Relaxed surfaces of TiO2 (C2/m)

Miller indices refer to the conventional cell with roughly a = 12.2 Å, b = 3.7 Å, c = 6.5 Å, beta = 107.0°. A slab's termination, or an adsorbate's site, needn't be the most stable one. Unless it was free, the lattice is the bulk crystal's, which may come from another functional.

A (001) slab with NH3 added as an adsorbate (H3NO32Ti16), relaxed in r2SCAN+U with the first 14 atoms held:
52
Lattice="1.872 6.1071 0 -7.4879 0 0 0 0 25.6363" pbc="T T F"
O -3.75 0.017 6.108
O -0.006 0.017 6.108
O -5.622 2.241 6.348
O -1.878 2.242 6.348
O -3.75 3.856 6.289
O -0.006 3.856 6.289
Ti -3.75 1.774 6.643
Ti -0.006 1.774 6.643
Ti -5.621 4.338 6.638
Ti -1.877 4.338 6.639
O -5.622 4.466 8.412
O -1.878 4.466 8.412
O -3.75 1.641 8.452
O -0.006 1.642 8.452
Ti -3.736 1.857 10.223
Ti -0.022 1.854 10.223
Ti -5.615 4.325 10.236
Ti -1.867 4.305 10.235
O -0.004 3.845 10.293
O -3.755 3.85 10.296
O -1.88 2.232 10.534
O -5.623 2.227 10.623
O -3.729 0.007 10.75
O -0.03 0.013 10.751
O -5.632 4.194 12.37
O -1.868 4.18 12.385
O -3.739 1.987 12.53
O -0.02 1.976 12.533
O -5.621 0.364 12.783
Ti -1.886 5.977 12.814
O -1.879 0.361 12.909
Ti -5.622 2.352 12.873
Ti -5.639 5.99 12.85
Ti -1.879 2.375 13.091
O -5.65 2.544 14.664
O -5.537 5.779 14.693
O -1.962 5.795 14.671
O -1.871 2.575 14.804
Ti -5.584 5.905 16.438
Ti -1.916 6.055 16.38
Ti -5.626 2.397 16.451
O -1.863 0.275 16.702
O -3.776 1.91 16.73
O -5.63 0.333 16.826
O 0.024 1.912 16.8
Ti -1.827 2.218 16.8
O -5.596 4.147 17.028
O -1.896 4.3 17.118
H -1.896 4.094 18.084
N -1.909 2.373 18.791
H -2.776 2.197 19.283
H -1.132 2.056 19.358
